Relaxed structures from a DFT study of these cases:
- a 2-atom Ti cluster on α-cristobalite SiO2(101) with 4.9 F per nm²
- a single Ti adatom on α-cristobalite SiO2(101) with 4.9 F per nm²
- a 3-atom Ti cluster on α-cristobalite SiO2(101) with 4.9 F per nm²
- a 4-atom Ti cluster on α-cristobalite SiO2(101) with 4.9 F per nm²
- a 5-atom Ti cluster on α-cristobalite SiO2(101) with 4.9 F per nm²
- a 6-atom Ti cluster on α-cristobalite SiO2(101) with 4.9 F per nm²

They can include metastable forms and reference structures, such as a clean host or a free molecule. Learned potentials proposed many of the starting structures, and made any amorphous part.

A slab (F8H8O56Si32Ti2, net moment 2 μB), relaxed in rev-vdW-DF2 with the first 40 atoms held:
106
Lattice="12.8567 0 0 -2.0524 12.6918 0 0 0 26.7" pbc="T T F"
H 7.08 2.814 2
H 3.353 5.987 2
H -0.375 9.16 2
H 8.755 12.333 2
H 1.73 0.184 2.474
H 10.859 3.357 2.474
H 7.132 6.53 2.474
H 3.405 9.703 2.474
O 5.86 1.102 3.332
O 2.133 4.275 3.332
O 11.262 7.448 3.332
O 7.535 10.621 3.332
Si 6.589 2.542 3.355
Si 2.862 5.715 3.355
Si -0.866 8.888 3.355
Si 8.264 12.061 3.355
Si 2.254 0.294 3.843
O 9.267 0.518 3.774
Si 11.383 3.467 3.843
O 5.539 3.691 3.774
Si 7.656 6.64 3.843
O 1.812 6.864 3.774
Si 3.929 9.813 3.843
O 10.941 10.037 3.774
O 0 2.816 3.898
O 9.129 5.989 3.898
O 5.402 9.162 3.898
O 1.675 12.335 3.898
Si 5.232 0.017 4.345
O 2.383 1.84 4.29
Si 1.505 3.19 4.345
O 11.512 5.013 4.29
Si 10.634 6.363 4.345
O 7.785 8.186 4.29
Si 6.907 9.536 4.345
O 4.058 11.359 4.29
O 7.806 2.578 4.414
O 4.078 5.75 4.414
O 0.351 8.923 4.414
O 9.48 12.096 4.414
Si 9.106 1.715 4.867
O 10.416 2.675 4.891
Si 5.378 4.888 4.865
O 6.688 5.848 4.892
Si 1.65 8.061 4.864
O 2.961 9.02 4.893
Si 10.779 11.234 4.864
O -0.766 12.193 4.892
O 5.257 0.647 5.848
O 1.545 3.835 5.841
O 10.66 6.996 5.847
O 6.933 10.168 5.846
O 8.899 1.116 6.36
O 5.169 4.286 6.359
O 1.43 7.456 6.355
O 10.564 10.636 6.359
Si 4.67 0.354 7.333
O 0.219 2.083 7.27
Si 0.957 3.535 7.322
O 9.33 5.268 7.315
Si 10.078 6.712 7.336
O 5.629 8.42 7.316
Si 6.353 9.877 7.335
O 1.873 11.6 7.307
O 3.606 1.513 7.738
O -0.115 4.684 7.733
O 9.024 7.877 7.745
O 5.271 11.019 7.737
O 10.979 0.575 7.929
Si 9.501 1.256 7.872
Si 5.77 4.426 7.867
O 3.515 6.918 7.926
Si 2.044 7.599 7.857
O -0.218 10.083 7.939
Si -1.684 10.777 7.863
O 7.241 3.742 7.955
Si 12.495 0.981 8.307
O 9.68 2.823 8.285
Si 8.757 4.154 8.348
O 5.935 5.983 8.3
Si 5.028 7.321 8.346
O 2.208 9.158 8.286
Si 1.296 10.493 8.343
O -1.502 12.34 8.285
O 5.862 0.391 8.434
O 2.145 3.572 8.428
O 11.284 6.75 8.427
O 7.553 9.936 8.427
Si 3.458 2.708 8.831
Si -0.264 5.883 8.822
Si 8.862 9.073 8.837
Si 5.125 12.22 8.826
O 8.485 0.475 8.857
O 4.767 3.655 8.877
O 1.05 6.823 8.876
O 10.173 10.021 8.886
F -0.254 1.647 9.767
F 8.829 4.761 9.814
F 5.06 7.924 9.812
F 1.346 11.092 9.809
F 3.244 2.103 10.274
F -0.472 5.262 10.268
F 8.652 8.462 10.278
F 4.93 11.615 10.273
Ti 10.96 2.432 11.472
Ti 9.958 1.039 12.291

A slab (F8H8O56Si32Ti3, net moment 2 μB), relaxed in r2SCAN+rVV10 with the first 40 atoms held:
107
Lattice="12.8567 0 0 -2.0524 12.6918 0 0 0 26.7" pbc="T T F"
H 7.08 2.814 2
H 3.353 5.987 2
H -0.375 9.16 2
H 8.755 12.333 2
H 1.73 0.184 2.474
H 10.859 3.357 2.474
H 7.132 6.53 2.474
H 3.405 9.703 2.474
O 5.86 1.102 3.332
O 2.133 4.275 3.332
O 11.262 7.448 3.332
O 7.535 10.621 3.332
Si 6.589 2.542 3.355
Si 2.862 5.715 3.355
Si -0.866 8.888 3.355
Si 8.264 12.061 3.355
Si 2.254 0.294 3.843
O 9.267 0.518 3.774
Si 11.383 3.467 3.843
O 5.539 3.691 3.774
Si 7.656 6.64 3.843
O 1.812 6.864 3.774
Si 3.929 9.813 3.843
O 10.941 10.037 3.774
O 0 2.816 3.898
O 9.129 5.989 3.898
O 5.402 9.162 3.898
O 1.675 12.335 3.898
Si 5.232 0.017 4.345
O 2.383 1.84 4.29
Si 1.505 3.19 4.345
O 11.512 5.013 4.29
Si 10.634 6.363 4.345
O 7.785 8.186 4.29
Si 6.907 9.536 4.345
O 4.058 11.359 4.29
O 7.806 2.578 4.414
O 4.078 5.75 4.414
O 0.351 8.923 4.414
O 9.48 12.096 4.414
Si 9.104 1.719 4.846
Si 5.376 4.897 4.834
Si 1.644 8.062 4.848
Si 10.779 11.237 4.843
O 10.409 2.67 4.865
O 6.68 5.846 4.866
O 2.951 9.017 4.862
O -0.776 12.195 4.863
O 5.276 0.663 5.828
O 10.652 6.987 5.827
O 6.938 10.167 5.833
O 1.577 3.781 5.854
O 8.909 1.121 6.332
O 5.144 4.311 6.318
O 1.428 7.469 6.329
O 10.586 10.643 6.328
Si 4.713 0.353 7.3
Si 0.944 3.642 7.333
O 5.662 8.454 7.331
Si 6.394 9.892 7.325
O 1.895 11.633 7.261
O 0.173 2.219 7.393
O 9.403 5.351 7.442
Si 10.188 6.769 7.361
O 3.648 1.504 7.723
O 0.038 4.895 7.671
O 9.127 7.946 7.724
O 5.331 11.041 7.728
Si 9.492 1.291 7.831
O 7.289 3.823 7.766
Si 5.824 4.468 7.772
O 3.53 6.965 7.83
Si 2.053 7.633 7.807
Si -1.663 10.839 7.813
O 10.968 0.64 7.93
O -0.2 10.166 7.915
O 5.926 6.006 8.242
O 2.239 9.205 8.173
O -1.505 12.413 8.157
Si 12.479 1.027 8.316
O 9.614 2.833 8.26
Si 8.763 4.194 8.343
Si 5.024 7.335 8.293
Si 1.324 10.516 8.273
O 5.897 0.387 8.39
O 11.43 6.881 8.354
O 7.601 9.952 8.391
O 2.174 3.574 8.46
Si 3.548 2.741 8.72
O 8.505 0.503 8.832
O 4.851 3.654 8.786
Si 8.931 9.128 8.794
Si 5.165 12.239 8.793
O 1.109 6.944 8.907
O 10.193 10.127 8.851
Si -0.324 5.828 9.027
F 11.139 4.64 9.576
F 1.417 11.099 9.735
F 12.563 1.486 9.826
F 8.531 4.653 9.831
F 5.012 7.891 9.767
F 3.295 2.267 10.229
F 8.729 8.538 10.233
F 4.954 11.653 10.23
Ti 1.644 3.987 10.718
Ti 1.199 6.429 10.938
Ti -0.621 4.812 11.262

A slab (F8H8O56Si32Ti3, net moment 4 μB), relaxed in r2SCAN+rVV10 with the first 40 atoms held:
107
Lattice="12.8567 0 0 -2.0524 12.6918 0 0 0 26.7" pbc="T T F"
H 7.08 2.814 2
H 3.353 5.987 2
H -0.375 9.16 2
H 8.755 12.333 2
H 1.73 0.184 2.474
H 10.859 3.357 2.474
H 7.132 6.53 2.474
H 3.405 9.703 2.474
O 5.86 1.102 3.332
O 2.133 4.275 3.332
O 11.262 7.448 3.332
O 7.535 10.621 3.332
Si 6.589 2.542 3.355
Si 2.862 5.715 3.355
Si -0.866 8.888 3.355
Si 8.264 12.061 3.355
Si 2.254 0.294 3.843
O 9.267 0.518 3.774
Si 11.383 3.467 3.843
O 5.539 3.691 3.774
Si 7.656 6.64 3.843
O 1.812 6.864 3.774
Si 3.929 9.813 3.843
O 10.941 10.037 3.774
O 0 2.816 3.898
O 9.129 5.989 3.898
O 5.402 9.162 3.898
O 1.675 12.335 3.898
Si 5.232 0.017 4.345
O 2.383 1.84 4.29
Si 1.505 3.19 4.345
O 11.512 5.013 4.29
Si 10.634 6.363 4.345
O 7.785 8.186 4.29
Si 6.907 9.536 4.345
O 4.058 11.359 4.29
O 7.806 2.578 4.414
O 4.078 5.75 4.414
O 0.351 8.923 4.414
O 9.48 12.096 4.414
Si 9.104 1.722 4.839
Si 5.376 4.893 4.847
Si 1.643 8.07 4.828
O 10.407 2.676 4.865
O 6.678 5.853 4.866
O 2.961 9.003 4.865
Si 10.785 11.231 4.853
O -0.783 12.204 4.859
O 5.251 0.606 5.848
O 1.563 3.85 5.82
O 10.686 7.008 5.825
O 6.907 10.148 5.848
O 8.907 1.142 6.332
O 5.205 4.321 6.346
O 1.371 7.453 6.292
O 10.661 10.585 6.325
O 0.275 2.178 7.32
Si 1.046 3.589 7.323
Si 10.198 6.788 7.341
Si 4.758 0.347 7.372
O 9.433 5.37 7.397
Si 6.457 9.94 7.38
O 5.712 8.511 7.512
O 2.106 11.576 7.536
O 3.57 6.896 7.607
Si 2.111 7.621 7.702
O 11.045 0.661 7.811
Si 9.594 1.342 7.781
O 3.717 1.527 7.75
Si 5.827 4.459 7.832
O 0.02 4.757 7.755
O 9.171 7.954 7.762
Si -1.502 10.803 7.787
O 5.433 11.104 7.838
O 7.319 3.85 7.878
O -0.034 10.186 7.903
O -1.464 12.389 8.077
Si 12.557 1.001 8.247
O 9.74 2.898 8.176
O 2.371 9.126 8.185
Si 8.824 4.21 8.321
O 5.933 6.015 8.294
Si 4.981 7.302 8.255
O 6.051 0.563 8.35
O 2.273 3.611 8.369
O 11.45 6.843 8.361
O 7.73 10.031 8.362
Si 1.401 10.585 8.686
Si 3.555 2.732 8.799
O 4.87 3.664 8.848
Si -0.125 5.974 8.798
O 1.223 6.868 8.84
Si 9.032 9.183 8.798
O 10.347 10.094 8.849
Si 5.271 12.396 8.774
O 8.647 0.597 8.852
F 0.698 12.102 9.6
F 12.579 1.485 9.747
F 8.842 4.689 9.819
F 4.642 7.773 9.757
F -0.353 5.425 10.249
F 8.775 8.622 10.243
F 3.33 2.204 10.258
F 5.113 11.941 10.315
Ti 2.651 9.123 10.358
Ti 1.355 11.039 11.188
Ti 3.681 10.904 11.589

A slab (F8H8O56Si32Ti3, net moment 2 μB), relaxed in r2SCAN+rVV10 with the first 40 atoms held:
107
Lattice="12.8567 0 0 -2.0524 12.6918 0 0 0 26.7" pbc="T T F"
H 7.08 2.814 2
H 3.353 5.987 2
H -0.375 9.16 2
H 8.755 12.333 2
H 1.73 0.184 2.474
H 10.859 3.357 2.474
H 7.132 6.53 2.474
H 3.405 9.703 2.474
O 5.86 1.102 3.332
O 2.133 4.275 3.332
O 11.262 7.448 3.332
O 7.535 10.621 3.332
Si 6.589 2.542 3.355
Si 2.862 5.715 3.355
Si -0.866 8.888 3.355
Si 8.264 12.061 3.355
Si 2.254 0.294 3.843
O 9.267 0.518 3.774
Si 11.383 3.467 3.843
O 5.539 3.691 3.774
Si 7.656 6.64 3.843
O 1.812 6.864 3.774
Si 3.929 9.813 3.843
O 10.941 10.037 3.774
O 0 2.816 3.898
O 9.129 5.989 3.898
O 5.402 9.162 3.898
O 1.675 12.335 3.898
Si 5.232 0.017 4.345
O 2.383 1.84 4.29
Si 1.505 3.19 4.345
O 11.512 5.013 4.29
Si 10.634 6.363 4.345
O 7.785 8.186 4.29
Si 6.907 9.536 4.345
O 4.058 11.359 4.29
O 7.806 2.578 4.414
O 4.078 5.75 4.414
O 0.351 8.923 4.414
O 9.48 12.096 4.414
Si 9.103 1.719 4.847
Si 5.372 4.892 4.844
Si 1.647 8.061 4.848
Si 10.781 11.242 4.838
O 10.407 2.672 4.867
O 6.68 5.844 4.866
O 2.953 9.018 4.864
O -0.773 12.194 4.866
O 5.271 0.658 5.828
O 1.523 3.818 5.83
O 10.706 6.963 5.844
O 6.949 10.154 5.845
O 8.896 1.114 6.329
O 5.139 4.308 6.327
O 1.43 7.471 6.328
O 10.585 10.656 6.327
Si 4.696 0.4 7.312
Si 0.96 3.664 7.339
Si 10.131 6.723 7.327
O 5.612 8.446 7.293
Si 6.353 9.876 7.318
O 1.881 11.668 7.299
O 0.169 2.245 7.411
O 9.362 5.307 7.368
O 9.071 7.926 7.62
O 3.664 1.566 7.714
O 0.02 4.91 7.692
O 5.315 11.035 7.725
Si 9.484 1.278 7.827
O 7.24 3.805 7.818
Si 5.77 4.457 7.808
Si 2.029 7.644 7.816
Si -1.661 10.867 7.807
O 10.967 0.647 7.911
O 3.499 6.965 7.884
O -0.207 10.187 7.93
O 5.913 6.011 8.233
O 2.224 9.217 8.175
O -1.532 12.426 8.194
Si 12.465 1.061 8.335
O 9.581 2.821 8.26
Si 8.728 4.175 8.322
Si 5.005 7.335 8.29
Si 1.321 10.538 8.298
O 5.904 0.408 8.384
O 2.208 3.638 8.369
O 7.544 9.884 8.429
O 11.259 6.832 8.487
Si 8.916 9.106 8.694
O 8.515 0.472 8.831
Si 3.488 2.767 8.782
O 4.81 3.685 8.843
O 10.179 10.09 8.805
Si 5.15 12.241 8.789
O 1.052 6.964 8.89
Si -0.305 5.803 9.06
F 11.281 4.429 9.589
F 12.498 1.515 9.842
F 8.604 4.731 9.793
F 5.053 7.919 9.754
F 1.414 11.086 9.771
F 8.913 8.397 10.136
F 3.267 2.159 10.211
F 4.94 11.643 10.223
Ti 11.105 7.442 10.681
Ti 0.668 6.963 10.996
Ti 11.887 5.125 11.356

A slab (F8H8O56Si32Ti3, net moment 2 μB), relaxed in r2SCAN+rVV10 with the first 40 atoms held:
107
Lattice="12.8567 0 0 -2.0524 12.6918 0 0 0 26.7" pbc="T T F"
H 7.08 2.814 2
H 3.353 5.987 2
H -0.375 9.16 2
H 8.755 12.333 2
H 1.73 0.184 2.474
H 10.859 3.357 2.474
H 7.132 6.53 2.474
H 3.405 9.703 2.474
O 5.86 1.102 3.332
O 2.133 4.275 3.332
O 11.262 7.448 3.332
O 7.535 10.621 3.332
Si 6.589 2.542 3.355
Si 2.862 5.715 3.355
Si -0.866 8.888 3.355
Si 8.264 12.061 3.355
Si 2.254 0.294 3.843
O 9.267 0.518 3.774
Si 11.383 3.467 3.843
O 5.539 3.691 3.774
Si 7.656 6.64 3.843
O 1.812 6.864 3.774
Si 3.929 9.813 3.843
O 10.941 10.037 3.774
O 0 2.816 3.898
O 9.129 5.989 3.898
O 5.402 9.162 3.898
O 1.675 12.335 3.898
Si 5.232 0.017 4.345
O 2.383 1.84 4.29
Si 1.505 3.19 4.345
O 11.512 5.013 4.29
Si 10.634 6.363 4.345
O 7.785 8.186 4.29
Si 6.907 9.536 4.345
O 4.058 11.359 4.29
O 7.806 2.578 4.414
O 4.078 5.75 4.414
O 0.351 8.923 4.414
O 9.48 12.096 4.414
Si 9.106 1.721 4.84
Si 5.378 4.896 4.846
Si 1.649 8.065 4.847
O 10.409 2.674 4.867
O 6.682 5.845 4.867
O 2.953 9.021 4.866
Si 10.771 11.231 4.857
O -0.777 12.187 4.865
O 1.544 3.815 5.835
O 10.595 7.018 5.816
O 7.023 10.209 5.798
O 5.264 0.598 5.862
O 8.897 1.137 6.328
O 5.173 4.334 6.346
O 1.463 7.476 6.34
O 10.544 10.645 6.346
O 5.673 8.453 7.153
Si 4.664 0.323 7.336
O 0.23 2.117 7.317
Si 0.989 3.545 7.326
Si 10.114 6.81 7.347
Si 6.428 9.895 7.251
O 1.768 11.637 7.308
O 9.407 5.346 7.432
O 5.306 11.036 7.565
O 3.7 1.545 7.747
O -0.048 4.694 7.748
Si 9.48 1.298 7.824
Si 5.787 4.496 7.834
Si 2.057 7.652 7.834
O 9.11 7.973 7.806
O 10.952 0.642 7.927
O 7.262 3.856 7.897
O 3.556 7.061 7.92
Si 11.082 10.795 7.862
O -0.313 10.104 7.965
O 11.45 6.846 8.247
Si 5.085 7.417 8.225
O -1.556 12.362 8.241
Si 12.472 1.012 8.307
O 9.62 2.844 8.261
O 5.918 6.051 8.273
O 2.129 9.21 8.256
Si 1.197 10.519 8.324
O 2.205 3.573 8.387
Si 8.766 4.208 8.359
O 7.51 9.944 8.418
O 5.842 0.251 8.454
Si 5.175 12.169 8.694
O 8.46 0.499 8.792
Si 3.521 2.75 8.804
O 4.809 3.712 8.845
Si -0.208 5.937 8.768
O 1.142 6.813 8.853
O 10.05 10.179 8.941
Si 8.852 8.904 9.171
F 5.189 8.159 9.646
F 12.526 1.566 9.784
F 1.274 11.108 9.783
F 8.767 4.691 9.855
F 5.151 11.387 10.094
F 3.322 2.163 10.244
F -0.506 5.382 10.205
F 10.03 7.893 10.209
Ti 6.954 9.684 10.571
Ti 9.299 11.008 10.834
Ti 8.883 8.738 11.669

A slab (F8H8O56Si32Ti3, net moment 4 μB), relaxed in r2SCAN+rVV10 with the first 40 atoms held:
107
Lattice="12.8567 0 0 -2.0524 12.6918 0 0 0 26.7" pbc="T T F"
H 7.08 2.814 2
H 3.353 5.987 2
H -0.375 9.16 2
H 8.755 12.333 2
H 1.73 0.184 2.474
H 10.859 3.357 2.474
H 7.132 6.53 2.474
H 3.405 9.703 2.474
O 5.86 1.102 3.332
O 2.133 4.275 3.332
O 11.262 7.448 3.332
O 7.535 10.621 3.332
Si 6.589 2.542 3.355
Si 2.862 5.715 3.355
Si -0.866 8.888 3.355
Si 8.264 12.061 3.355
Si 2.254 0.294 3.843
O 9.267 0.518 3.774
Si 11.383 3.467 3.843
O 5.539 3.691 3.774
Si 7.656 6.64 3.843
O 1.812 6.864 3.774
Si 3.929 9.813 3.843
O 10.941 10.037 3.774
O 0 2.816 3.898
O 9.129 5.989 3.898
O 5.402 9.162 3.898
O 1.675 12.335 3.898
Si 5.232 0.017 4.345
O 2.383 1.84 4.29
Si 1.505 3.19 4.345
O 11.512 5.013 4.29
Si 10.634 6.363 4.345
O 7.785 8.186 4.29
Si 6.907 9.536 4.345
O 4.058 11.359 4.29
O 7.806 2.578 4.414
O 4.078 5.75 4.414
O 0.351 8.923 4.414
O 9.48 12.096 4.414
Si 9.102 1.718 4.848
Si 5.377 4.896 4.847
Si 1.646 8.072 4.841
O 10.406 2.672 4.868
O 6.682 5.848 4.867
O 2.964 9.006 4.862
Si 10.785 11.228 4.853
O -0.786 12.206 4.858
O 5.25 0.641 5.833
O 1.533 3.818 5.838
O 10.648 6.982 5.838
O 6.976 10.178 5.823
O 8.875 1.146 6.344
O 1.4 7.506 6.328
O 10.659 10.549 6.308
O 5.175 4.364 6.359
Si 4.632 0.392 7.309
O 0.098 2.21 7.315
Si 0.927 3.593 7.316
Si 10.071 6.757 7.324
O 5.59 8.49 7.251
Si 6.367 9.912 7.281
O 9.31 5.328 7.357
O 1.801 11.695 7.364
O 5.3 11.077 7.624
O 3.679 1.646 7.678
O -0.062 4.813 7.69
O 9.037 7.936 7.704
Si 9.45 1.309 7.847
O 3.458 6.965 7.849
Si 2.009 7.721 7.805
Si -1.612 10.8 7.809
Si 5.725 4.534 7.868
O 10.91 0.659 7.957
O 7.187 3.876 7.994
O -1.598 12.399 8.021
O -0.157 10.179 8.057
Si 4.944 7.402 8.237
O 2.287 9.252 8.214
Si 12.448 1.015 8.269
O 9.561 2.86 8.277
O 5.865 6.095 8.313
O 5.878 0.456 8.37
O 2.103 3.581 8.425
Si 8.713 4.221 8.362
O 11.268 6.802 8.406
O 7.524 9.939 8.401
Si 1.302 10.746 8.667
Si 5.112 12.265 8.694
O 8.461 0.5 8.847
Si 3.452 2.783 8.786
Si -0.251 5.989 8.776
O 1.019 6.973 8.844
Si 8.886 9.143 8.771
O 10.159 10.109 8.804
O 4.702 3.797 8.864
F 0.463 12.185 9.561
F 4.869 8.143 9.669
F 12.586 1.493 9.764
F 8.804 4.783 9.828
Ti 3.136 9.87 10.106
F 4.898 11.479 10.087
F 3.312 2.16 10.226
F -0.426 5.372 10.211
F 8.691 8.542 10.209
Ti 1.466 11.393 11.12
Ti 1.254 9.196 11.602

A slab (F8H8O56Si32Ti3, net moment 2 μB), relaxed in r2SCAN+rVV10 with the first 40 atoms held:
107
Lattice="12.8567 0 0 -2.0524 12.6918 0 0 0 26.7" pbc="T T F"
H 7.08 2.814 2
H 3.353 5.987 2
H -0.375 9.16 2
H 8.755 12.333 2
H 1.73 0.184 2.474
H 10.859 3.357 2.474
H 7.132 6.53 2.474
H 3.405 9.703 2.474
O 5.86 1.102 3.332
O 2.133 4.275 3.332
O 11.262 7.448 3.332
O 7.535 10.621 3.332
Si 6.589 2.542 3.355
Si 2.862 5.715 3.355
Si -0.866 8.888 3.355
Si 8.264 12.061 3.355
Si 2.254 0.294 3.843
O 9.267 0.518 3.774
Si 11.383 3.467 3.843
O 5.539 3.691 3.774
Si 7.656 6.64 3.843
O 1.812 6.864 3.774
Si 3.929 9.813 3.843
O 10.941 10.037 3.774
O 0 2.816 3.898
O 9.129 5.989 3.898
O 5.402 9.162 3.898
O 1.675 12.335 3.898
Si 5.232 0.017 4.345
O 2.383 1.84 4.29
Si 1.505 3.19 4.345
O 11.512 5.013 4.29
Si 10.634 6.363 4.345
O 7.785 8.186 4.29
Si 6.907 9.536 4.345
O 4.058 11.359 4.29
O 7.806 2.578 4.414
O 4.078 5.75 4.414
O 0.351 8.923 4.414
O 9.48 12.096 4.414
Si 9.104 1.718 4.833
Si 5.376 4.903 4.839
Si 10.777 11.235 4.847
O 10.406 2.675 4.872
O 6.695 5.829 4.865
Si 1.659 8.063 4.855
O 2.946 9.037 4.86
O -0.777 12.195 4.864
O 10.548 7.009 5.845
O 7.039 10.191 5.807
O 5.254 0.596 5.862
O 1.518 3.776 5.852
O 8.878 1.104 6.307
O 5.134 4.362 6.34
O 1.559 7.442 6.341
O 10.562 10.622 6.312
O 5.674 8.308 7.039
Si 6.359 9.76 7.195
Si 4.668 0.291 7.337
Si 0.99 3.479 7.349
O 9.475 5.146 7.296
O 1.783 11.6 7.307
O 0.294 2.016 7.378
Si 10.056 6.681 7.358
O 5.25 10.918 7.525
O 10.982 0.548 7.835
Si 9.499 1.154 7.79
O 3.718 1.511 7.785
O 7.241 3.752 7.771
Si 5.788 4.489 7.804
O -0.072 4.616 7.771
Si 2.16 7.592 7.849
Si 11.087 10.665 7.839
O -0.279 10.027 7.918
O 3.646 7.001 8.047
O 8.881 7.593 8.024
Si 8.758 4.04 8.194
Si 12.482 0.891 8.324
O 9.595 2.689 8.299
O 6.051 6.009 8.327
O 11.354 6.737 8.322
O 2.176 9.164 8.251
Si 1.221 10.454 8.302
O -1.593 12.216 8.308
O 5.872 0.209 8.43
O 2.224 3.555 8.389
O 7.421 9.831 8.428
Si 5.186 7.52 8.458
Si 5.164 12.058 8.647
O 8.509 0.313 8.748
O 10.067 9.845 8.743
Si 3.542 2.739 8.814
O 4.835 3.7 8.837
Si -0.207 5.888 8.763
O 1.124 6.784 8.796
Si 8.763 8.948 9.24
F 8.687 4.652 9.685
F 12.441 1.462 9.791
Ti 7.67 6.667 9.817
F 1.27 11.042 9.765
F 5.126 11.293 10.059
F -0.451 5.356 10.222
Ti 6.349 9.173 10.17
F 3.358 2.184 10.269
Ti 8.079 8.37 11.521
F 8.386 6.417 11.648
F 6.632 9.629 12.076

A slab (F8H8O56Si32Ti3, net moment 2 μB), relaxed in PBEsol with the first 40 atoms held:
107
Lattice="12.8567 0 0 -2.0524 12.6918 0 0 0 26.7" pbc="T T F"
H 7.08 2.814 2
H 3.353 5.987 2
H -0.375 9.16 2
H 8.755 12.333 2
H 1.73 0.184 2.474
H 10.859 3.357 2.474
H 7.132 6.53 2.474
H 3.405 9.703 2.474
O 5.86 1.102 3.332
O 2.133 4.275 3.332
O 11.262 7.448 3.332
O 7.535 10.621 3.332
Si 6.589 2.542 3.355
Si 2.862 5.715 3.355
Si -0.866 8.888 3.355
Si 8.264 12.061 3.355
Si 2.254 0.294 3.843
O 9.267 0.518 3.774
Si 11.383 3.467 3.843
O 5.539 3.691 3.774
Si 7.656 6.64 3.843
O 1.812 6.864 3.774
Si 3.929 9.813 3.843
O 10.941 10.037 3.774
O 0 2.816 3.898
O 9.129 5.989 3.898
O 5.402 9.162 3.898
O 1.675 12.335 3.898
Si 5.232 0.017 4.345
O 2.383 1.84 4.29
Si 1.505 3.19 4.345
O 11.512 5.013 4.29
Si 10.634 6.363 4.345
O 7.785 8.186 4.29
Si 6.907 9.536 4.345
O 4.058 11.359 4.29
O 7.806 2.578 4.414
O 4.078 5.75 4.414
O 0.351 8.923 4.414
O 9.48 12.096 4.414
Si 9.109 1.722 4.849
O 10.416 2.677 4.883
Si 5.38 4.893 4.858
O 6.687 5.848 4.883
Si 1.651 8.064 4.858
O 2.959 9.022 4.883
Si 10.776 11.23 4.87
O -0.77 12.189 4.881
O 1.552 3.817 5.843
O 10.597 7.016 5.828
O 7 10.178 5.828
O 5.273 0.604 5.869
O 8.907 1.139 6.346
O 5.178 4.316 6.361
O 1.447 7.474 6.355
O 10.558 10.651 6.372
Si 1.019 3.548 7.348
O 5.693 8.451 7.293
Si 6.445 9.89 7.314
Si 4.699 0.33 7.361
O 0.279 2.108 7.36
Si 10.132 6.82 7.373
O 1.85 11.613 7.355
O 9.407 5.365 7.476
O 5.342 11.054 7.648
Si 9.533 1.319 7.831
O 3.694 1.526 7.776
Si 5.815 4.47 7.849
O -0.038 4.689 7.772
Si 2.087 7.622 7.842
O 9.128 7.993 7.838
O 10.997 0.634 7.912
O 7.293 3.812 7.894
O 3.574 6.986 7.867
O -0.246 10.091 7.944
Si -1.709 10.797 7.879
O 9.696 2.868 8.267
O 5.959 6.019 8.307
O 11.476 6.862 8.272
Si 5.076 7.367 8.316
O 2.199 9.178 8.289
O -1.492 12.362 8.281
Si 12.508 1.003 8.352
O 2.247 3.607 8.404
Si 8.785 4.201 8.39
O 7.592 9.998 8.444
Si 1.261 10.49 8.36
O 5.886 0.315 8.483
Si 5.22 12.23 8.742
O 8.514 0.553 8.836
Si 3.541 2.743 8.835
Si -0.186 5.934 8.8
O 4.857 3.674 8.883
O 1.175 6.802 8.892
O 10.161 10.153 9
Si 8.898 8.937 9.202
F 12.535 1.549 9.839
F 5.06 7.986 9.78
F 1.303 11.055 9.838
F 8.753 4.65 9.905
F -0.49 5.383 10.246
F 5.216 11.514 10.195
F 3.315 2.172 10.287
F 10.036 7.821 10.276
Ti 7.198 10.13 10.524
Ti 9.478 10.886 10.906
Ti 8.972 8.701 11.684
